Relaxed structures: F-43m GaAs(111)B on I222 Ag2BaSnS4(010)

8 cells of GaAs(111)B on 2 of Ag2BaSnS4(010), with [10-1] along [001]; the film is strained by +1.2% and −1.1% in the plane and +0.0% along its normal. The learned potential PET-MAD placed the film on the substrate, for up to three pairs of terminations. DFT then relaxed up to 6 Å on each side of the interface, with the rest of the substrate held and the rest of the film rigid, and the same atoms of each slab alone.

The interface (28 Ag, 56 As, 14 Ba, 56 Ga, 56 S and 14 Sn atoms), relaxed in r2SCAN+rVV10:
224
Lattice="0 8.0893 0 -13.6903 0 0 0 0 60.48" pbc="T T F"
S -8.95 2.489 7.012
S -2.105 2.489 7.012
S -11.586 5.597 7.01
S -4.741 5.597 7.01
Sn -10.266 4.047 8.265
Sn -3.421 4.047 8.265
Ag -6.978 2.587 8.419
Ag -0.133 2.587 8.419
Ag -13.553 5.498 8.423
Ag -6.707 5.498 8.423
Ba -10.265 8.087 8.543
Ba -3.42 8.087 8.543
S -11.735 2.684 9.674
S -4.889 2.684 9.674
S -8.799 5.408 9.673
S -1.954 5.408 9.673
S -8.255 1.387 10.67
S -1.41 1.387 10.67
S -12.282 6.705 10.671
S -5.437 6.705 10.671
Sn -6.846 0.002 12.04
Sn -0.001 0.002 12.04
Ag -10.295 1.523 12.021
Ag -3.45 1.523 12.021
Ba -6.845 4.046 11.994
Ba 0 4.046 11.994
Ag -10.239 6.562 12.018
Ag -3.394 6.562 12.018
S -12.3 1.379 13.427
S -5.455 1.379 13.427
S -8.236 6.71 13.427
S -1.39 6.71 13.427
S -8.877 2.666 14.22
S -2.032 2.666 14.22
S -11.658 5.423 14.22
S -4.813 5.423 14.22
Ba -10.268 0 15.611
Ba -3.423 0 15.611
Ag -6.845 2.521 15.611
Ag 0 2.521 15.611
Sn -10.268 4.045 15.611
Sn -3.423 4.045 15.611
Ag -6.845 5.568 15.611
Ag 0 5.568 15.611
S -11.658 2.666 17.002
S -4.813 2.666 17.002
S -8.877 5.423 17.002
S -2.032 5.423 17.002
S -8.236 1.379 17.795
S -1.39 1.379 17.795
S -12.3 6.71 17.795
S -5.455 6.71 17.795
Sn -6.845 0 19.186
Sn 0 0 19.186
Ag -10.268 1.523 19.186
Ag -3.423 1.523 19.186
Ba -6.845 4.045 19.186
Ba 0 4.045 19.186
Ag -10.268 6.566 19.186
Ag -3.423 6.566 19.186
S -12.3 1.379 20.578
S -5.455 1.379 20.578
S -8.236 6.71 20.578
S -1.39 6.71 20.578
S -8.877 2.666 21.37
S -2.032 2.666 21.37
S -11.658 5.423 21.37
S -4.813 5.423 21.37
Ba -10.268 0 22.761
Ba -3.423 0 22.761
Ag -6.845 2.521 22.761
Ag 0 2.521 22.761
Sn -10.268 4.045 22.761
Sn -3.423 4.045 22.761
Ag -6.845 5.568 22.761
Ag 0 5.568 22.761
S -11.658 2.666 24.153
S -4.813 2.666 24.153
S -8.877 5.423 24.153
S -2.032 5.423 24.153
S -8.236 1.379 24.945
S -1.39 1.379 24.945
S -12.3 6.71 24.945
S -5.455 6.71 24.945
Ag -10.387 1.513 26.189
Ag -10.274 6.579 26.34
Sn -0.088 8.018 26.34
Sn -6.872 8.085 26.321
Ag -3.352 1.647 26.353
Ba -0.043 4.05 26.356
Ba -6.815 4.124 26.377
Ag -3.593 6.512 26.535
S -5.444 1.456 27.566
S -12.421 1.368 27.673
S -8.261 6.72 27.743
S -1.479 6.654 27.779
S -9.272 2.903 28.143
S -2.108 2.908 28.622
S -11.848 5.544 28.678
S -4.945 5.558 29.04
Ag -7.356 2.409 29.383
Ba -10.349 0.083 29.652
Ag -13.678 2.588 29.703
Ba -3.533 0.224 29.764
Sn -9.966 4.369 30.043
Ag -0.128 5.79 30.046
Sn -3.481 4.143 30.559
S -5.704 2.068 30.98
S -11.587 2.544 31.003
Ag -6.174 5.311 31.269
S -1.915 6.405 31.579
S -8.178 6.964 31.731
Ga -13.002 4.115 31.788
Ga -6.976 0.808 32.267
As -1.983 2.402 33.424
As -12.309 0.311 33.48
As -8.784 2.229 33.578
As -5.519 4.446 33.669
As -2.019 6.371 33.856
As -8.806 6.505 33.913
As -5.524 0.347 34.122
As -12.39 4.392 34.062
Ga -9.923 4.303 34.339
Ga -3.097 0.483 34.45
Ga -3.215 4.245 34.504
Ga -10.148 0.438 34.581
Ga -13.517 2.168 34.575
Ga -6.613 2.508 34.74
Ga -13.362 6.583 34.659
Ga -6.501 6.33 34.811
As -10.02 4.398 36.911
As -10.037 0.354 37.034
As -3.181 0.354 36.968
As -13.462 2.362 37.035
As -3.191 4.396 36.991
As -6.622 2.4 37.136
As -13.468 6.432 37.084
As -6.625 6.409 37.184
Ga -7.74 0.355 37.858
Ga -0.894 0.355 37.858
Ga -11.162 2.377 37.858
Ga -4.317 2.377 37.858
Ga -7.74 4.4 37.858
Ga -0.894 4.4 37.858
Ga -11.162 6.422 37.858
Ga -4.317 6.422 37.858
As -7.754 0.354 40.306
As -0.908 0.354 40.306
As -11.176 2.377 40.306
As -4.331 2.377 40.306
As -7.754 4.399 40.306
As -0.908 4.399 40.306
As -11.176 6.421 40.306
As -4.331 6.421 40.306
Ga -12.303 0.355 41.121
Ga -5.458 0.355 41.121
Ga -8.88 2.377 41.121
Ga -2.035 2.377 41.121
Ga -12.303 4.4 41.121
Ga -5.458 4.4 41.121
Ga -8.88 6.422 41.121
Ga -2.035 6.422 41.121
As -12.317 0.354 43.568
As -5.472 0.354 43.568
As -8.894 2.377 43.568
As -2.049 2.377 43.568
As -12.317 4.399 43.568
As -5.472 4.399 43.568
As -8.894 6.421 43.568
As -2.049 6.421 43.568
Ga -10.021 0.355 44.383
Ga -3.176 0.355 44.383
Ga -13.444 2.377 44.383
Ga -6.599 2.377 44.383
Ga -10.021 4.4 44.383
Ga -3.176 4.4 44.383
Ga -13.444 6.422 44.383
Ga -6.599 6.422 44.383
As -10.035 0.354 46.831
As -3.19 0.354 46.831
As -13.458 2.377 46.831
As -6.613 2.377 46.831
As -10.035 4.399 46.831
As -3.19 4.399 46.831
As -13.458 6.421 46.831
As -6.613 6.421 46.831
Ga -7.74 0.355 47.646
Ga -0.894 0.355 47.646
Ga -11.162 2.377 47.646
Ga -4.317 2.377 47.646
Ga -7.74 4.4 47.646
Ga -0.894 4.4 47.646
Ga -11.162 6.422 47.646
Ga -4.317 6.422 47.646
As -7.72 0.347 50.082
As -0.874 0.356 50.082
As -11.155 2.373 50.085
As -4.299 2.374 50.093
As -7.72 4.401 50.082
As -0.875 4.391 50.082
As -11.145 6.418 50.093
As -4.31 6.418 50.085
Ga -5.429 0.348 50.945
Ga -12.274 0.355 50.945
Ga -8.849 2.375 50.87
Ga -1.993 2.373 50.943
Ga -12.274 4.393 50.945
Ga -5.428 4.4 50.945
Ga -8.838 6.418 50.943
Ga -2.003 6.419 50.87
As -5.571 0.111 53.429
As -12.415 0.582 53.431
As -8.846 2.37 53.367
As -1.68 2.366 53.42
As -12.416 4.156 53.429
As -5.57 4.627 53.431
As -8.525 6.411 53.42
As -2.001 6.415 53.367
Ga -10.053 0.184 53.508
Ga -3.211 0.508 53.509
Ga -6.374 2.368 53.508
Ga -3.208 4.228 53.508
Ga -10.056 4.553 53.509
Ga -13.219 6.412 53.508

The strained slab of F-43m GaAs(111)B alone (56 As and 56 Ga atoms), relaxed in r2SCAN+rVV10:
112
Lattice="0 8.0893 0 -13.6903 0 0 0 0 34.56" pbc="T T F"
Ga -7.875 0.332 6.8
Ga -1.031 4.377 6.799
As -12.456 0.33 7.763
As -5.611 4.375 7.762
As -2.122 2.472 8.049
As -8.966 6.516 8.049
As -5.712 0.33 8.075
As -8.966 2.233 8.052
As -12.558 4.375 8.075
As -2.122 6.278 8.052
Ga -3.293 0.331 8.528
Ga -10.137 4.375 8.528
Ga -10.326 0.329 8.915
Ga -13.498 2.211 8.911
Ga -6.651 2.494 8.911
Ga -3.482 4.373 8.915
Ga -6.652 6.255 8.911
Ga -13.497 6.539 8.911
As -3.287 0.329 11.127
As -10.132 4.374 11.127
As -10.142 0.33 11.336
As -13.558 2.349 11.336
As -6.713 2.355 11.336
As -3.297 4.374 11.336
As -13.558 6.399 11.336
As -6.713 6.394 11.336
Ga -7.837 0.33 12.094
Ga -0.992 0.33 12.094
Ga -11.26 2.352 12.094
Ga -4.415 2.352 12.094
Ga -7.837 4.374 12.094
Ga -0.992 4.374 12.094
Ga -11.26 6.396 12.094
Ga -4.415 6.396 12.094
As -7.851 0.329 14.542
As -1.006 0.329 14.542
As -11.274 2.351 14.542
As -4.429 2.351 14.542
As -7.851 4.374 14.542
As -1.006 4.374 14.542
As -11.274 6.396 14.542
As -4.429 6.396 14.542
Ga -12.401 0.33 15.357
Ga -5.556 0.33 15.357
Ga -8.978 2.352 15.357
Ga -2.133 2.352 15.357
Ga -12.401 4.374 15.357
Ga -5.556 4.374 15.357
Ga -8.978 6.396 15.357
Ga -2.133 6.396 15.357
As -12.415 0.329 17.804
As -5.57 0.329 17.804
As -8.992 2.351 17.804
As -2.147 2.351 17.804
As -12.415 4.374 17.804
As -5.57 4.374 17.804
As -8.992 6.396 17.804
As -2.147 6.396 17.804
Ga -10.119 0.33 18.619
Ga -3.274 0.33 18.619
Ga -13.542 2.352 18.619
Ga -6.697 2.352 18.619
Ga -10.119 4.374 18.619
Ga -3.274 4.374 18.619
Ga -13.542 6.396 18.619
Ga -6.697 6.396 18.619
As -10.133 0.329 21.067
As -3.288 0.329 21.067
As -13.556 2.351 21.067
As -6.71 2.351 21.067
As -10.133 4.374 21.067
As -3.288 4.374 21.067
As -13.556 6.396 21.067
As -6.71 6.396 21.067
Ga -7.837 0.33 21.882
Ga -0.992 0.33 21.882
Ga -11.26 2.352 21.882
Ga -4.415 2.352 21.882
Ga -7.837 4.374 21.882
Ga -0.992 4.374 21.882
Ga -11.26 6.396 21.882
Ga -4.415 6.396 21.882
As -7.818 0.322 24.318
As -0.972 0.331 24.318
As -11.253 2.348 24.321
As -4.397 2.348 24.329
As -7.817 4.376 24.318
As -0.973 4.366 24.318
As -11.242 6.393 24.329
As -4.408 6.392 24.321
Ga -8.947 2.349 25.106
Ga -2.101 6.394 25.106
Ga -12.371 0.33 25.181
Ga -5.527 0.322 25.181
Ga -2.091 2.348 25.178
Ga -12.372 4.367 25.181
Ga -5.526 4.375 25.181
Ga -8.936 6.393 25.178
As -8.944 2.345 27.602
As -2.099 6.389 27.602
As -5.669 0.085 27.665
Ga -10.151 0.158 27.744
Ga -3.308 0.483 27.745
As -12.513 0.557 27.667
Ga -6.472 2.342 27.744
As -1.778 2.341 27.656
As -12.514 4.13 27.665
Ga -3.306 4.203 27.744
Ga -10.154 4.528 27.745
As -5.668 4.601 27.667
Ga -13.317 6.387 27.744
As -8.623 6.385 27.656

The interface (28 Ag, 56 As, 14 Ba, 56 Ga, 56 S and 14 Sn atoms), relaxed in r2SCAN+rVV10:
224
Lattice="0 8.0893 0 -13.6903 0 0 0 0 61.44" pbc="T T F"
S -8.95 2.489 6.683
S -2.105 2.489 6.683
S -11.586 5.597 6.682
S -4.741 5.597 6.682
Sn -10.266 4.047 7.937
Sn -3.421 4.047 7.937
Ag -6.978 2.587 8.091
Ag -0.133 2.587 8.091
Ag -13.553 5.498 8.095
Ag -6.707 5.498 8.095
Ba -10.265 8.087 8.214
Ba -3.42 8.087 8.214
S -11.735 2.684 9.346
S -4.889 2.684 9.346
S -8.799 5.408 9.344
S -1.954 5.408 9.344
S -8.255 1.387 10.342
S -1.41 1.387 10.342
S -12.282 6.705 10.342
S -5.437 6.705 10.342
Sn -6.846 0.002 11.711
Sn -0.001 0.002 11.711
Ag -10.295 1.523 11.693
Ag -3.45 1.523 11.693
Ba -6.845 4.046 11.666
Ba 0 4.046 11.666
Ag -10.239 6.562 11.69
Ag -3.394 6.562 11.69
S -12.3 1.379 13.099
S -5.455 1.379 13.099
S -8.236 6.71 13.099
S -1.39 6.71 13.099
S -8.877 2.666 13.892
S -2.032 2.666 13.892
S -11.658 5.423 13.892
S -4.813 5.423 13.892
Ba -10.268 0 15.283
Ba -3.423 0 15.283
Ag -6.845 2.521 15.283
Ag 0 2.521 15.283
Sn -10.268 4.045 15.283
Sn -3.423 4.045 15.283
Ag -6.845 5.568 15.283
Ag 0 5.568 15.283
S -11.658 2.666 16.674
S -4.813 2.666 16.674
S -8.877 5.423 16.674
S -2.032 5.423 16.674
S -8.236 1.379 17.467
S -1.39 1.379 17.467
S -12.3 6.71 17.467
S -5.455 6.71 17.467
Sn -6.845 0 18.858
Sn 0 0 18.858
Ag -10.268 1.523 18.858
Ag -3.423 1.523 18.858
Ba -6.845 4.045 18.858
Ba 0 4.045 18.858
Ag -10.268 6.566 18.858
Ag -3.423 6.566 18.858
S -12.3 1.379 20.249
S -5.455 1.379 20.249
S -8.236 6.71 20.249
S -1.39 6.71 20.249
S -8.877 2.666 21.042
S -2.032 2.666 21.042
S -11.658 5.423 21.042
S -4.813 5.423 21.042
Ba -10.268 0 22.433
Ba -3.423 0 22.433
Ag -6.845 2.521 22.433
Ag 0 2.521 22.433
Sn -10.268 4.045 22.433
Sn -3.423 4.045 22.433
Ag -6.845 5.568 22.433
Ag 0 5.568 22.433
S -11.658 2.666 23.824
S -4.813 2.666 23.824
S -8.877 5.423 23.824
S -2.032 5.423 23.824
S -8.236 1.379 24.617
S -1.39 1.379 24.617
S -12.3 6.71 24.617
S -5.455 6.71 24.617
Ag -10.309 1.517 25.928
Ag -10.217 6.616 25.934
Sn -6.827 0.012 26.01
Ag -3.424 1.522 26.02
Ba -0.08 4.009 26.039
Ba -6.767 4.067 26.043
Ag -3.44 6.521 26.019
Sn -0.024 8.07 26.02
S -12.285 1.371 27.392
S -5.478 1.416 27.385
S -1.393 6.637 27.373
S -8.209 6.686 27.371
S -8.895 2.786 28.17
S -11.719 5.582 28.164
S -2.096 2.562 28.269
S -4.869 5.277 28.334
Ba -10.098 0.065 29.405
Ba -3.521 7.917 29.363
Sn -10.233 4.27 29.475
Ag -0.098 2.612 29.552
Ag -6.766 5.451 29.867
Sn -3.42 3.938 29.956
Ag -7.537 2.423 30.175
Ag -12.857 6.321 30.201
S -5.221 2.044 30.682
S -11.687 2.674 30.721
S -1.504 5.898 30.75
S -8.939 5.543 31.041
As -8.314 0.958 32.355
As -5.319 6.456 32.379
As -12.142 7.385 32.444
As -1.496 4.965 32.786
As -4.746 2.38 32.858
As -11.528 3.177 32.948
Ga -2.125 2.524 33.224
Ga -13.337 1.308 33.438
Ga -9.913 7.586 33.397
Ga -6.16 0.43 33.452
Ga -8.775 3.122 33.459
Ga -6.379 4.384 33.453
Ga -12.835 5.263 33.467
Ga -3.306 6.295 33.68
As -2.666 2.87 35.743
As -9.511 2.909 35.848
As -9.544 6.93 35.766
As -6.164 0.778 35.89
As -12.988 0.925 35.865
As -6.119 4.805 35.886
As -12.963 4.942 35.899
As -2.74 6.951 35.926
Ga -10.661 0.876 36.653
Ga -3.864 0.905 36.677
Ga -7.253 2.827 36.73
Ga -0.431 2.904 36.712
Ga -3.822 4.847 36.688
Ga -10.658 4.919 36.676
Ga -7.247 6.85 36.682
Ga -0.389 6.969 36.676
As -10.672 0.854 39.136
As -3.827 0.854 39.136
As -7.249 2.877 39.136
As -0.404 2.877 39.136
As -10.672 4.899 39.136
As -3.827 4.899 39.136
As -7.249 6.921 39.136
As -0.404 6.921 39.136
Ga -8.376 0.855 39.95
Ga -1.531 0.855 39.95
Ga -11.799 2.877 39.95
Ga -4.953 2.877 39.95
Ga -8.376 4.899 39.95
Ga -1.531 4.899 39.95
Ga -11.799 6.922 39.95
Ga -4.953 6.922 39.95
As -8.39 0.854 42.398
As -1.545 0.854 42.398
As -11.813 2.877 42.398
As -4.967 2.877 42.398
As -8.39 4.899 42.398
As -1.545 4.899 42.398
As -11.813 6.921 42.398
As -4.967 6.921 42.398
Ga -12.939 0.855 43.213
Ga -6.094 0.855 43.213
Ga -9.517 2.877 43.213
Ga -2.672 2.877 43.213
Ga -12.939 4.899 43.213
Ga -6.094 4.899 43.213
Ga -9.517 6.922 43.213
Ga -2.672 6.922 43.213
As -12.953 0.854 45.66
As -6.108 0.854 45.66
As -9.531 2.877 45.66
As -2.686 2.877 45.66
As -12.953 4.899 45.66
As -6.108 4.899 45.66
As -9.531 6.921 45.66
As -2.686 6.921 45.66
Ga -10.658 0.855 46.475
Ga -3.813 0.855 46.475
Ga -7.235 2.877 46.475
Ga -0.39 2.877 46.475
Ga -10.658 4.899 46.475
Ga -3.813 4.899 46.475
Ga -7.235 6.922 46.475
Ga -0.39 6.922 46.475
As -10.672 0.854 48.923
As -3.827 0.854 48.923
As -7.249 2.877 48.923
As -0.404 2.877 48.923
As -10.672 4.899 48.923
As -3.827 4.899 48.923
As -7.249 6.921 48.923
As -0.404 6.921 48.923
Ga -4.936 2.877 49.648
Ga -11.781 6.922 49.648
Ga -8.379 0.844 49.654
Ga -1.534 0.864 49.657
Ga -8.379 4.909 49.657
Ga -1.534 4.889 49.654
Ga -11.801 2.877 49.978
Ga -4.956 6.921 49.978
As -1.505 0.823 52.081
As -8.352 0.871 52.078
As -4.964 2.872 52.071
As -8.35 4.868 52.081
As -1.507 4.916 52.078
As -11.809 6.917 52.071
Ga -2.636 2.868 52.339
Ga -9.481 6.913 52.339
As -11.795 2.873 52.693
As -4.949 6.918 52.693
Ga -13.036 0.624 53.218
Ga -6.193 1.079 53.216
Ga -9.262 2.87 53.212
Ga -6.19 4.669 53.218
Ga -13.038 5.124 53.216
Ga -2.417 6.915 53.212
As -7.216 2.87 54.781
As -0.371 6.914 54.781

The strained slab of F-43m GaAs(111)B alone (56 As and 56 Ga atoms), relaxed in r2SCAN+rVV10:
112
Lattice="0 8.0893 0 -13.6903 0 0 0 0 35.84" pbc="T T F"
As -8.326 0.817 6.752
As -5.025 2.774 6.759
As -11.87 2.904 6.761
As -1.482 4.861 6.751
As -11.87 6.819 6.76
As -5.025 6.948 6.76
Ga -12.455 0.816 7.831
Ga -6.111 0.817 7.839
Ga -9.79 2.376 7.837
Ga -2.946 3.302 7.837
Ga -12.956 4.861 7.839
Ga -5.611 4.861 7.831
Ga -2.945 6.421 7.837
Ga -9.791 7.347 7.837
As -12.996 0.817 10.223
As -2.665 2.807 10.221
As -9.51 2.872 10.221
As -6.15 4.862 10.223
As -9.51 6.852 10.221
As -2.665 6.916 10.221
As -6.107 0.817 10.265
As -12.952 4.862 10.265
Ga -10.657 0.817 11.021
Ga -3.828 0.817 11.047
Ga -7.221 2.82 11.049
Ga -0.376 2.859 11.049
Ga -10.673 4.862 11.047
Ga -3.812 4.862 11.021
Ga -7.221 6.904 11.049
Ga -0.376 6.865 11.049
As -10.644 0.818 13.492
As -3.799 0.818 13.492
As -7.221 2.841 13.492
As -0.376 2.841 13.492
As -10.644 4.863 13.492
As -3.799 4.863 13.492
As -7.221 6.885 13.492
As -0.376 6.885 13.492
Ga -8.348 0.819 14.307
Ga -1.503 0.819 14.307
Ga -11.771 2.841 14.307
Ga -4.925 2.841 14.307
Ga -8.348 4.864 14.307
Ga -1.503 4.864 14.307
Ga -11.771 6.886 14.307
Ga -4.925 6.886 14.307
As -8.362 0.818 16.754
As -1.517 0.818 16.754
As -11.785 2.841 16.754
As -4.939 2.841 16.754
As -8.362 4.863 16.754
As -1.517 4.863 16.754
As -11.785 6.885 16.754
As -4.939 6.885 16.754
Ga -12.911 0.819 17.569
Ga -6.066 0.819 17.569
Ga -9.489 2.841 17.569
Ga -2.644 2.841 17.569
Ga -12.911 4.864 17.569
Ga -6.066 4.864 17.569
Ga -9.489 6.886 17.569
Ga -2.644 6.886 17.569
As -12.925 0.818 20.017
As -6.08 0.818 20.017
As -9.503 2.841 20.017
As -2.658 2.841 20.017
As -12.925 4.863 20.017
As -6.08 4.863 20.017
As -9.503 6.885 20.017
As -2.658 6.885 20.017
Ga -10.63 0.819 20.832
Ga -3.785 0.819 20.832
Ga -7.207 2.841 20.832
Ga -0.362 2.841 20.832
Ga -10.63 4.864 20.832
Ga -3.785 4.864 20.832
Ga -7.207 6.886 20.832
Ga -0.362 6.886 20.832
As -10.644 0.818 23.279
As -3.799 0.818 23.279
As -7.221 2.841 23.279
As -0.376 2.841 23.279
As -10.644 4.863 23.279
As -3.799 4.863 23.279
As -7.221 6.885 23.279
As -0.376 6.885 23.279
Ga -8.351 0.809 24.011
Ga -1.506 0.829 24.014
Ga -4.908 2.842 24.005
Ga -8.351 4.873 24.014
Ga -1.506 4.853 24.011
Ga -11.753 6.886 24.005
Ga -11.773 2.841 24.335
Ga -4.928 6.886 24.335
As -8.324 0.835 26.434
As -1.477 0.787 26.438
As -4.936 2.836 26.428
As -8.322 4.832 26.438
As -1.479 4.88 26.434
As -11.781 6.881 26.428
Ga -2.608 2.832 26.695
Ga -9.453 6.877 26.695
As -11.767 2.838 27.05
As -4.921 6.882 27.05
Ga -13.008 0.588 27.574
Ga -6.165 1.043 27.572
Ga -9.234 2.834 27.568
Ga -6.162 4.633 27.574
Ga -13.01 5.088 27.572
Ga -2.389 6.879 27.568
As -7.189 2.834 29.137
As -0.343 6.878 29.137
